Relaxed structures from a DFT study of Mo(PF3)5 adsorbed on Si-terminated tetragonal MoSi2(112) precovered with 15.7 Si per nm²

They can include metastable forms and reference structures, such as a clean host or a free molecule. Learned potentials proposed many of the starting structures, and made any amorphous part.

A slab (F15Mo33P5Si106), relaxed in rev-vdW-DF2 with the first 64 atoms held:
159
Lattice="12.8556 0 0 -0.0108 12.8556 0 0 0 30" pbc="T T F"
Si 0.033 0.033 6
Si 6.461 0.033 6
Si 3.244 3.247 6
Si 9.672 3.247 6
Si 0.028 6.461 6
Si 6.456 6.461 6
Si 3.239 9.675 6
Si 9.667 9.675 6
Si 4.03 0.817 6.673
Si 10.458 0.817 6.673
Si 0.814 4.031 6.673
Si 7.242 4.031 6.673
Si 4.025 7.245 6.673
Si 10.453 7.245 6.673
Si 0.808 10.459 6.673
Si 7.236 10.459 6.673
Mo 1.63 1.631 7.321
Mo 8.058 1.631 7.321
Mo 4.841 4.845 7.321
Mo 11.269 4.845 7.321
Mo 1.624 8.059 7.321
Mo 8.052 8.059 7.321
Mo 4.836 11.273 7.321
Mo 11.263 11.273 7.321
Si 5.657 2.445 7.968
Si 12.085 2.445 7.968
Si 2.44 5.659 7.968
Si 8.868 5.659 7.968
Si 5.652 8.873 7.968
Si 12.079 8.873 7.968
Si 2.435 12.087 7.968
Si 8.863 12.087 7.968
Si 0.015 0.015 8.641
Si 6.443 0.015 8.641
Si 3.226 3.229 8.641
Si 9.654 3.229 8.641
Si 0.01 6.443 8.641
Si 6.438 6.443 8.641
Si 3.221 9.657 8.641
Si 9.649 9.657 8.641
Mo 4.042 0.829 9.289
Mo 10.47 0.829 9.289
Mo 0.826 4.043 9.289
Mo 7.253 4.043 9.289
Mo 4.037 7.257 9.289
Mo 10.465 7.257 9.289
Mo 0.82 10.471 9.289
Mo 7.248 10.471 9.289
Si 1.642 1.643 9.937
Si 8.069 1.643 9.937
Si 4.853 4.857 9.937
Si 11.281 4.857 9.937
Si 1.636 8.071 9.937
Si 8.064 8.071 9.937
Si 4.847 11.285 9.937
Si 11.275 11.285 9.937
Si 5.639 2.427 10.609
Si 12.066 2.427 10.609
Si 2.422 5.641 10.609
Si 8.85 5.641 10.609
Si 5.633 8.855 10.609
Si 12.061 8.855 10.609
Si 2.417 12.069 10.609
Si 8.845 12.069 10.609
Mo 0.034 0.031 11.235
Mo 6.446 6.438 11.245
Mo 6.447 0.027 11.279
Mo 3.212 3.233 11.292
Mo 9.671 3.239 11.283
Mo 0.013 6.45 11.282
Mo 3.229 9.662 11.283
Mo 9.665 9.671 11.345
Si 7.304 3.992 11.807
Si 4.06 0.826 11.918
Si 10.479 0.834 11.92
Si 0.812 4.012 11.885
Si 4.032 7.28 11.887
Si 10.474 7.278 11.909
Si 7.259 10.465 11.89
Si 0.831 10.518 11.961
Si 1.587 1.591 12.531
Si 4.692 4.874 12.459
Si 1.61 8.041 12.543
Si 8.014 8.014 12.534
Si 8.047 1.611 12.567
Si 4.865 11.234 12.62
Si 11.275 11.283 12.613
Si 11.277 4.823 12.699
Mo 5.645 2.488 13.179
Mo 2.375 5.634 13.216
Mo 8.861 5.681 13.238
Mo 5.66 8.772 13.202
Mo 8.756 12.088 13.245
Mo 12.041 2.353 13.313
Mo 2.507 12.06 13.254
Mo 12.11 8.87 13.388
Si 9.582 3.274 13.838
Si 0.002 6.472 13.833
Si 3.263 9.614 13.845
Si 6.341 0.112 13.889
Si 3.22 3.337 13.94
Si 6.533 4.976 13.893
Si 9.615 9.768 14.109
Si 4.514 6.725 14.339
Si 10.975 0.165 14.407
Si 3.728 1.068 14.523
Si 0.541 4.206 14.491
Si 10.48 7.17 14.484
Si 7.088 10.47 14.472
Si 0.765 0.624 14.606
Si 0.386 11.05 14.611
Si 7.327 7.278 14.846
Si 7.465 2.47 15.016
Si 1.304 8.651 15.094
Si 8.21 0.333 15.625
Si 3.521 11.279 15.631
Si 5.167 3.357 15.673
Si 2.119 6.492 15.678
Si 4.901 9.108 15.695
Si 9.323 4.753 15.806
Si 10.787 2.61 15.883
Si 11.085 9.914 16.02
Si 8.563 8.82 16.247
Si 5.699 12.37 16.233
Si 5.982 5.664 16.278
Si 10.902 6.383 16.644
Si 0.143 3.17 16.672
Si 11.011 12.236 16.653
Si 1.727 1.347 16.774
Si 4.137 7.091 16.826
Si 4.207 1.416 16.867
Si 0.254 5.464 16.85
Si 6.676 10.25 16.852
Si 1.672 10.372 16.853
Si 7.435 3.861 17.136
Si 0.429 12.294 17.104
Si 9.577 1.108 17.427
Si 10.332 8.358 17.794
F 7.292 7.35 19.051
F 0.587 8.006 19.143
F 8.808 11.392 19.2
F 9.682 5.255 19.419
F 10.989 11.877 20.04
F 11.941 5.499 20.112
F 0.461 10.139 20.197
P 7.955 8.095 20.298
Mo 10.267 8.506 20.343
P 12.608 8.727 20.298
P 9.833 10.816 20.275
P 10.531 6.178 20.407
F 6.898 9.275 20.387
F 7.313 7.166 21.407
F 0.611 8.161 21.502
F 9.175 11.523 21.528
F 10.199 5.366 21.72
P 10.311 8.646 22.668
F 11.115 9.848 23.322
F 8.974 8.831 23.494
F 10.939 7.496 23.553

A slab (F15Mo33P5Si106), relaxed in rev-vdW-DF2 with the first 64 atoms held:
159
Lattice="12.8556 0 0 -0.0108 12.8556 0 0 0 30" pbc="T T F"
Si 0.033 0.033 6
Si 6.461 0.033 6
Si 3.244 3.247 6
Si 9.672 3.247 6
Si 0.028 6.461 6
Si 6.456 6.461 6
Si 3.239 9.675 6
Si 9.667 9.675 6
Si 4.03 0.817 6.673
Si 10.458 0.817 6.673
Si 0.814 4.031 6.673
Si 7.242 4.031 6.673
Si 4.025 7.245 6.673
Si 10.453 7.245 6.673
Si 0.808 10.459 6.673
Si 7.236 10.459 6.673
Mo 1.63 1.631 7.321
Mo 8.058 1.631 7.321
Mo 4.841 4.845 7.321
Mo 11.269 4.845 7.321
Mo 1.624 8.059 7.321
Mo 8.052 8.059 7.321
Mo 4.836 11.273 7.321
Mo 11.263 11.273 7.321
Si 5.657 2.445 7.968
Si 12.085 2.445 7.968
Si 2.44 5.659 7.968
Si 8.868 5.659 7.968
Si 5.652 8.873 7.968
Si 12.079 8.873 7.968
Si 2.435 12.087 7.968
Si 8.863 12.087 7.968
Si 0.015 0.015 8.641
Si 6.443 0.015 8.641
Si 3.226 3.229 8.641
Si 9.654 3.229 8.641
Si 0.01 6.443 8.641
Si 6.438 6.443 8.641
Si 3.221 9.657 8.641
Si 9.649 9.657 8.641
Mo 4.042 0.829 9.289
Mo 10.47 0.829 9.289
Mo 0.826 4.043 9.289
Mo 7.253 4.043 9.289
Mo 4.037 7.257 9.289
Mo 10.465 7.257 9.289
Mo 0.82 10.471 9.289
Mo 7.248 10.471 9.289
Si 1.642 1.643 9.937
Si 8.069 1.643 9.937
Si 4.853 4.857 9.937
Si 11.281 4.857 9.937
Si 1.636 8.071 9.937
Si 8.064 8.071 9.937
Si 4.847 11.285 9.937
Si 11.275 11.285 9.937
Si 5.639 2.427 10.609
Si 12.066 2.427 10.609
Si 2.422 5.641 10.609
Si 8.85 5.641 10.609
Si 5.633 8.855 10.609
Si 12.061 8.855 10.609
Si 2.417 12.069 10.609
Si 8.845 12.069 10.609
Mo 0.034 0.031 11.235
Mo 6.446 6.438 11.245
Mo 6.447 0.027 11.279
Mo 3.212 3.233 11.292
Mo 9.671 3.239 11.283
Mo 0.013 6.45 11.282
Mo 3.229 9.662 11.283
Mo 9.665 9.671 11.345
Si 7.304 3.992 11.807
Si 4.06 0.826 11.918
Si 10.479 0.834 11.921
Si 0.812 4.012 11.885
Si 4.032 7.28 11.887
Si 10.474 7.278 11.909
Si 7.259 10.465 11.89
Si 0.831 10.519 11.961
Si 1.587 1.591 12.531
Si 4.692 4.874 12.459
Si 1.61 8.041 12.543
Si 8.014 8.014 12.534
Si 8.047 1.611 12.567
Si 4.865 11.234 12.62
Si 11.275 11.283 12.613
Si 11.278 4.823 12.699
Mo 5.645 2.488 13.179
Mo 2.375 5.634 13.216
Mo 8.861 5.681 13.238
Mo 5.66 8.772 13.202
Mo 8.756 12.088 13.245
Mo 12.041 2.353 13.313
Mo 2.507 12.06 13.254
Mo 12.11 8.87 13.388
Si 9.582 3.274 13.838
Si 0.003 6.472 13.833
Si 3.263 9.614 13.845
Si 6.341 0.112 13.889
Si 3.221 3.336 13.94
Si 6.533 4.976 13.892
Si 9.615 9.768 14.108
Si 4.513 6.725 14.339
Si 10.973 0.166 14.408
Si 3.729 1.068 14.523
Si 0.542 4.207 14.491
Si 10.48 7.169 14.484
Si 7.088 10.47 14.472
Si 0.765 0.624 14.606
Si 0.386 11.05 14.611
Si 7.327 7.278 14.846
Si 7.465 2.47 15.016
Si 1.305 8.651 15.094
Si 8.209 0.333 15.626
Si 3.521 11.279 15.63
Si 5.168 3.357 15.674
Si 2.119 6.491 15.678
Si 4.901 9.107 15.694
Si 9.322 4.753 15.806
Si 10.787 2.61 15.884
Si 11.086 9.914 16.018
Si 8.563 8.819 16.246
Si 5.7 12.37 16.233
Si 5.982 5.664 16.278
Si 10.902 6.382 16.644
Si 0.143 3.169 16.672
Si 11.012 12.235 16.653
Si 1.727 1.346 16.774
Si 4.137 7.09 16.826
Si 4.208 1.416 16.866
Si 0.254 5.463 16.852
Si 6.675 10.249 16.851
Si 1.673 10.372 16.852
Si 7.434 3.861 17.136
Si 0.43 12.293 17.105
Si 9.578 1.107 17.427
Si 10.333 8.357 17.793
F 7.309 7.317 19.042
F 0.589 8.013 19.148
F 8.801 11.386 19.192
F 9.721 5.245 19.41
F 10.969 11.882 20.057
F 11.961 5.505 20.157
F 0.45 10.155 20.183
P 7.957 8.083 20.285
Mo 10.266 8.504 20.341
P 12.606 8.738 20.297
F 6.893 9.259 20.346
P 9.819 10.812 20.276
P 10.541 6.178 20.415
F 7.307 7.168 21.401
F 0.613 8.189 21.505
F 9.142 11.509 21.524
F 10.18 5.369 21.722
P 10.309 8.64 22.666
F 11.079 9.862 23.323
F 10.974 7.504 23.544
F 8.97 8.782 23.498

A slab (F15Mo33P5Si106), relaxed in rev-vdW-DF2 with the first 64 atoms held:
159
Lattice="12.8556 0 0 -0.0108 12.8556 0 0 0 30" pbc="T T F"
Si 0.033 0.033 6
Si 6.461 0.033 6
Si 3.244 3.247 6
Si 9.672 3.247 6
Si 0.028 6.461 6
Si 6.456 6.461 6
Si 3.239 9.675 6
Si 9.667 9.675 6
Si 4.03 0.817 6.673
Si 10.458 0.817 6.673
Si 0.814 4.031 6.673
Si 7.242 4.031 6.673
Si 4.025 7.245 6.673
Si 10.453 7.245 6.673
Si 0.808 10.459 6.673
Si 7.236 10.459 6.673
Mo 1.63 1.631 7.321
Mo 8.058 1.631 7.321
Mo 4.841 4.845 7.321
Mo 11.269 4.845 7.321
Mo 1.624 8.059 7.321
Mo 8.052 8.059 7.321
Mo 4.836 11.273 7.321
Mo 11.263 11.273 7.321
Si 5.657 2.445 7.968
Si 12.085 2.445 7.968
Si 2.44 5.659 7.968
Si 8.868 5.659 7.968
Si 5.652 8.873 7.968
Si 12.079 8.873 7.968
Si 2.435 12.087 7.968
Si 8.863 12.087 7.968
Si 0.015 0.015 8.641
Si 6.443 0.015 8.641
Si 3.226 3.229 8.641
Si 9.654 3.229 8.641
Si 0.01 6.443 8.641
Si 6.438 6.443 8.641
Si 3.221 9.657 8.641
Si 9.649 9.657 8.641
Mo 4.042 0.829 9.289
Mo 10.47 0.829 9.289
Mo 0.826 4.043 9.289
Mo 7.253 4.043 9.289
Mo 4.037 7.257 9.289
Mo 10.465 7.257 9.289
Mo 0.82 10.471 9.289
Mo 7.248 10.471 9.289
Si 1.642 1.643 9.937
Si 8.069 1.643 9.937
Si 4.853 4.857 9.937
Si 11.281 4.857 9.937
Si 1.636 8.071 9.937
Si 8.064 8.071 9.937
Si 4.847 11.285 9.937
Si 11.275 11.285 9.937
Si 5.639 2.427 10.609
Si 12.066 2.427 10.609
Si 2.422 5.641 10.609
Si 8.85 5.641 10.609
Si 5.633 8.855 10.609
Si 12.061 8.855 10.609
Si 2.417 12.069 10.609
Si 8.845 12.069 10.609
Mo 0.035 0.03 11.232
Mo 6.447 6.437 11.245
Mo 6.446 0.028 11.277
Mo 3.213 3.232 11.291
Mo 9.67 3.24 11.283
Mo 0.014 6.449 11.284
Mo 3.23 9.662 11.282
Mo 9.665 9.67 11.348
Si 7.306 3.992 11.808
Si 4.06 0.827 11.919
Si 10.477 0.834 11.916
Si 0.813 4.011 11.884
Si 4.032 7.28 11.888
Si 10.476 7.278 11.914
Si 7.257 10.464 11.888
Si 0.831 10.519 11.962
Si 1.587 1.589 12.53
Si 4.693 4.872 12.458
Si 1.61 8.04 12.543
Si 8.014 8.011 12.535
Si 8.046 1.611 12.564
Si 4.864 11.235 12.62
Si 11.28 11.282 12.611
Si 11.28 4.821 12.699
Mo 5.647 2.489 13.179
Mo 2.376 5.631 13.218
Mo 8.866 5.68 13.243
Mo 5.662 8.771 13.202
Mo 8.75 12.091 13.239
Mo 12.041 2.353 13.304
Mo 2.506 12.06 13.257
Mo 12.113 8.867 13.387
Si 9.588 3.274 13.842
Si 0.007 6.463 13.841
Si 3.267 9.615 13.843
Si 6.341 0.112 13.889
Si 3.222 3.334 13.938
Si 6.535 4.981 13.891
Si 9.612 9.776 14.098
Si 4.521 6.72 14.339
Si 10.972 0.168 14.389
Si 3.724 1.067 14.528
Si 0.55 4.179 14.491
Si 10.493 7.159 14.5
Si 7.085 10.477 14.467
Si 0.765 0.628 14.613
Si 0.405 11.04 14.626
Si 7.345 7.278 14.857
Si 7.475 2.467 15.012
Si 1.317 8.651 15.09
Si 8.212 0.329 15.627
Si 3.514 11.271 15.64
Si 5.177 3.356 15.67
Si 2.128 6.494 15.677
Si 4.897 9.099 15.69
Si 9.33 4.765 15.818
Si 10.804 2.622 15.89
Si 11.141 9.943 15.954
Si 8.589 8.833 16.244
Si 5.701 12.362 16.232
Si 5.99 5.662 16.28
Si 11.024 12.251 16.636
Si 0.157 3.185 16.699
Si 10.882 6.422 16.692
Si 1.743 1.361 16.78
Si 0.233 5.479 16.796
Si 4.143 7.086 16.831
Si 6.672 10.238 16.838
Si 4.22 1.418 16.868
Si 1.675 10.354 16.89
Si 7.438 3.852 17.132
Si 0.446 12.302 17.072
Si 9.588 1.104 17.428
Si 10.409 8.474 17.783
F 7.484 7.22 18.981
F 8.563 11.415 19.218
F 0.45 7.336 19.305
F 9.051 5.534 19.583
F 11.627 11.782 19.824
P 8.655 7 20.044
F 11.902 5.597 20.112
F 0.526 10.215 20.199
P 12.107 7.153 20.348
Mo 10.302 8.654 20.338
F 7.102 9.946 20.392
P 8.644 10.317 20.37
P 11.854 10.402 20.59
F 7.711 6.579 21.241
F 0.167 7.039 21.634
F 8.622 11.338 21.579
F 12.1 11.04 22.013
P 10.088 8.322 22.633
F 10.12 6.83 23.172
F 8.768 8.77 23.385
F 11.124 8.92 23.664

A slab (F15Mo33P5Si106), relaxed in rev-vdW-DF2 with the first 64 atoms held:
159
Lattice="12.8556 0 0 -0.0108 12.8556 0 0 0 30" pbc="T T F"
Si 0.033 0.033 6
Si 6.461 0.033 6
Si 3.244 3.247 6
Si 9.672 3.247 6
Si 0.028 6.461 6
Si 6.456 6.461 6
Si 3.239 9.675 6
Si 9.667 9.675 6
Si 4.03 0.817 6.673
Si 10.458 0.817 6.673
Si 0.814 4.031 6.673
Si 7.242 4.031 6.673
Si 4.025 7.245 6.673
Si 10.453 7.245 6.673
Si 0.808 10.459 6.673
Si 7.236 10.459 6.673
Mo 1.63 1.631 7.321
Mo 8.058 1.631 7.321
Mo 4.841 4.845 7.321
Mo 11.269 4.845 7.321
Mo 1.624 8.059 7.321
Mo 8.052 8.059 7.321
Mo 4.836 11.273 7.321
Mo 11.263 11.273 7.321
Si 5.657 2.445 7.968
Si 12.085 2.445 7.968
Si 2.44 5.659 7.968
Si 8.868 5.659 7.968
Si 5.652 8.873 7.968
Si 12.079 8.873 7.968
Si 2.435 12.087 7.968
Si 8.863 12.087 7.968
Si 0.015 0.015 8.641
Si 6.443 0.015 8.641
Si 3.226 3.229 8.641
Si 9.654 3.229 8.641
Si 0.01 6.443 8.641
Si 6.438 6.443 8.641
Si 3.221 9.657 8.641
Si 9.649 9.657 8.641
Mo 4.042 0.829 9.289
Mo 10.47 0.829 9.289
Mo 0.826 4.043 9.289
Mo 7.253 4.043 9.289
Mo 4.037 7.257 9.289
Mo 10.465 7.257 9.289
Mo 0.82 10.471 9.289
Mo 7.248 10.471 9.289
Si 1.642 1.643 9.937
Si 8.069 1.643 9.937
Si 4.853 4.857 9.937
Si 11.281 4.857 9.937
Si 1.636 8.071 9.937
Si 8.064 8.071 9.937
Si 4.847 11.285 9.937
Si 11.275 11.285 9.937
Si 5.639 2.427 10.609
Si 12.066 2.427 10.609
Si 2.422 5.641 10.609
Si 8.85 5.641 10.609
Si 5.633 8.855 10.609
Si 12.061 8.855 10.609
Si 2.417 12.069 10.609
Si 8.845 12.069 10.609
Mo 6.455 6.438 11.227
Mo 0.046 0.029 11.273
Mo 6.436 0.017 11.293
Mo 3.235 3.238 11.277
Mo 9.669 3.236 11.289
Mo 0.001 6.459 11.309
Mo 3.223 9.672 11.299
Mo 9.657 9.672 11.334
Si 7.284 4.039 11.835
Si 4.037 0.83 11.889
Si 10.451 0.835 11.913
Si 0.817 4.009 11.859
Si 4.045 7.243 11.871
Si 10.468 7.27 11.907
Si 7.246 10.445 11.877
Si 0.833 10.471 11.919
Si 4.787 4.838 12.537
Si 1.63 8.025 12.541
Si 8.003 7.989 12.526
Si 8.028 1.623 12.584
Si 1.669 1.666 12.645
Si 11.264 4.81 12.63
Si 4.853 11.218 12.626
Si 11.265 11.288 12.627
Mo 2.383 5.608 13.15
Mo 5.66 2.451 13.2
Mo 8.89 5.664 13.246
Mo 5.647 8.747 13.199
Mo 12.062 2.37 13.276
Mo 12.107 8.911 13.345
Mo 8.733 12.085 13.252
Mo 2.467 12.076 13.373
Si 0.131 0.075 13.804
Si 6.372 0.053 13.884
Si 9.566 3.221 13.851
Si 12.807 6.526 13.906
Si 3.291 9.566 13.858
Si 3.141 3.32 13.992
Si 9.555 9.763 13.969
Si 6.714 4.717 14.163
Si 4.485 6.697 14.346
Si 0.637 4.237 14.411
Si 4.003 0.952 14.485
Si 7.059 10.434 14.476
Si 10.716 0.147 14.556
Si 10.354 7.3 14.568
Si 7.241 7.212 14.791
Si 0.533 10.674 14.775
Si 7.43 2.461 15.092
Si 1.394 8.368 15.066
Si 8.091 0.297 15.747
Si 4.776 3.24 15.708
Si 9.652 4.774 15.718
Si 2.216 6.194 15.687
Si 4.974 9.028 15.704
Si 0.343 2.364 15.815
Si 11.042 9.809 15.839
Si 3.465 11.045 15.791
Si 1.946 0.472 15.895
Si 10.787 2.445 15.897
Si 11.771 5.804 16.174
Si 8.613 8.742 16.152
Si 5.63 12.335 16.238
Si 5.877 5.568 16.267
Si 11.09 12.047 16.678
Si 4.085 1.219 16.931
Si 7.634 4.075 16.919
Si 4.127 7.075 16.875
Si 6.726 10.229 16.869
Si 0.507 11.743 16.936
Si 0.812 4.587 16.971
Si 10.62 7.792 17.048
Si 1.799 9.793 17.084
Si 9.652 0.857 17.545
F 10.773 4.182 18.714
F 6.401 1.395 18.8
F 12.84 1.415 18.961
F 9.888 10.756 19.32
P 10.109 3.553 20.022
F 7.672 11.251 20.026
P 11.897 0.874 20.137
Mo 9.583 1.257 20.107
P 7.265 1.671 20.108
F 9.03 4.684 20.248
F 12.467 12.25 20.163
P 9.14 11.804 20.258
F 6.689 3.107 20.424
F 11.191 4.106 21.035
F 6.339 0.862 21.1
F 12.772 1.448 21.32
F 9.425 11.044 21.616
P 9.565 1.338 22.432
F 8.336 0.727 23.221
F 9.614 2.728 23.192
F 10.7 0.615 23.264

A slab (Mo32Si106), relaxed in rev-vdW-DF2 with the first 64 atoms held:
138
Lattice="12.8556 0 0 -0.0108 12.8556 0 0 0 30" pbc="T T F"
Si 0.033 0.033 6
Si 6.461 0.033 6
Si 3.244 3.247 6
Si 9.672 3.247 6
Si 0.028 6.461 6
Si 6.456 6.461 6
Si 3.239 9.675 6
Si 9.667 9.675 6
Si 4.03 0.817 6.673
Si 10.458 0.817 6.673
Si 0.814 4.031 6.673
Si 7.242 4.031 6.673
Si 4.025 7.245 6.673
Si 10.453 7.245 6.673
Si 0.808 10.459 6.673
Si 7.236 10.459 6.673
Mo 1.63 1.631 7.321
Mo 8.058 1.631 7.321
Mo 4.841 4.845 7.321
Mo 11.269 4.845 7.321
Mo 1.624 8.059 7.321
Mo 8.052 8.059 7.321
Mo 4.836 11.273 7.321
Mo 11.263 11.273 7.321
Si 5.657 2.445 7.968
Si 12.085 2.445 7.968
Si 2.44 5.659 7.968
Si 8.868 5.659 7.968
Si 5.652 8.873 7.968
Si 12.079 8.873 7.968
Si 2.435 12.087 7.968
Si 8.863 12.087 7.968
Si 0.015 0.015 8.641
Si 6.443 0.015 8.641
Si 3.226 3.229 8.641
Si 9.654 3.229 8.641
Si 0.01 6.443 8.641
Si 6.438 6.443 8.641
Si 3.221 9.657 8.641
Si 9.649 9.657 8.641
Mo 4.042 0.829 9.289
Mo 10.47 0.829 9.289
Mo 0.826 4.043 9.289
Mo 7.253 4.043 9.289
Mo 4.037 7.257 9.289
Mo 10.465 7.257 9.289
Mo 0.82 10.471 9.289
Mo 7.248 10.471 9.289
Si 1.642 1.643 9.937
Si 8.069 1.643 9.937
Si 4.853 4.857 9.937
Si 11.281 4.857 9.937
Si 1.636 8.071 9.937
Si 8.064 8.071 9.937
Si 4.847 11.285 9.937
Si 11.275 11.285 9.937
Si 5.639 2.427 10.609
Si 12.066 2.427 10.609
Si 2.422 5.641 10.609
Si 8.85 5.641 10.609
Si 5.633 8.855 10.609
Si 12.061 8.855 10.609
Si 2.417 12.069 10.609
Si 8.845 12.069 10.609
Mo 0.034 0.031 11.235
Mo 6.447 6.436 11.246
Mo 6.444 0.03 11.276
Mo 3.213 3.232 11.292
Mo 9.672 3.24 11.285
Mo 0.014 6.451 11.283
Mo 3.23 9.662 11.281
Mo 9.663 9.669 11.352
Si 7.306 3.993 11.808
Si 4.058 0.827 11.919
Si 10.477 0.836 11.918
Si 0.813 4.01 11.885
Si 4.033 7.28 11.885
Si 10.473 7.275 11.915
Si 7.253 10.465 11.885
Si 0.832 10.517 11.958
Si 1.587 1.59 12.537
Si 4.694 4.873 12.46
Si 1.613 8.04 12.539
Si 8.013 8.008 12.533
Si 8.042 1.616 12.567
Si 4.862 11.238 12.619
Si 11.278 11.288 12.612
Si 11.28 4.82 12.7
Mo 5.645 2.491 13.182
Mo 2.378 5.633 13.215
Mo 8.865 5.68 13.242
Mo 5.661 8.774 13.202
Mo 8.746 12.097 13.234
Mo 12.041 2.346 13.32
Mo 2.506 12.055 13.258
Mo 12.108 8.871 13.379
Si 9.583 3.274 13.846
Si 0.006 6.47 13.836
Si 3.272 9.61 13.843
Si 6.335 0.115 13.886
Si 3.218 3.335 13.941
Si 6.537 4.982 13.893
Si 9.598 9.774 14.046
Si 4.511 6.732 14.338
Si 10.963 0.157 14.4
Si 3.723 1.065 14.527
Si 0.544 4.21 14.485
Si 10.509 7.138 14.505
Si 7.071 10.491 14.468
Si 0.759 0.605 14.606
Si 0.411 11.021 14.62
Si 7.339 7.294 14.849
Si 7.463 2.481 15.022
Si 1.323 8.639 15.086
Si 8.207 0.34 15.615
Si 3.509 11.262 15.64
Si 5.154 3.358 15.677
Si 2.121 6.477 15.684
Si 4.923 9.116 15.7
Si 9.346 4.765 15.821
Si 10.766 2.595 15.907
Si 11.125 9.877 15.91
Si 8.621 8.834 16.218
Si 5.688 12.364 16.219
Si 5.983 5.67 16.268
Si 0.139 3.148 16.644
Si 11.006 12.183 16.629
Si 10.905 6.405 16.706
Si 1.719 1.322 16.772
Si 4.141 7.097 16.823
Si 4.204 1.409 16.87
Si 0.25 5.448 16.86
Si 1.682 10.33 16.895
Si 6.713 10.256 16.854
Si 7.437 3.882 17.127
Si 0.424 12.259 17.078
Si 9.575 1.043 17.438
Si 10.416 8.494 17.775
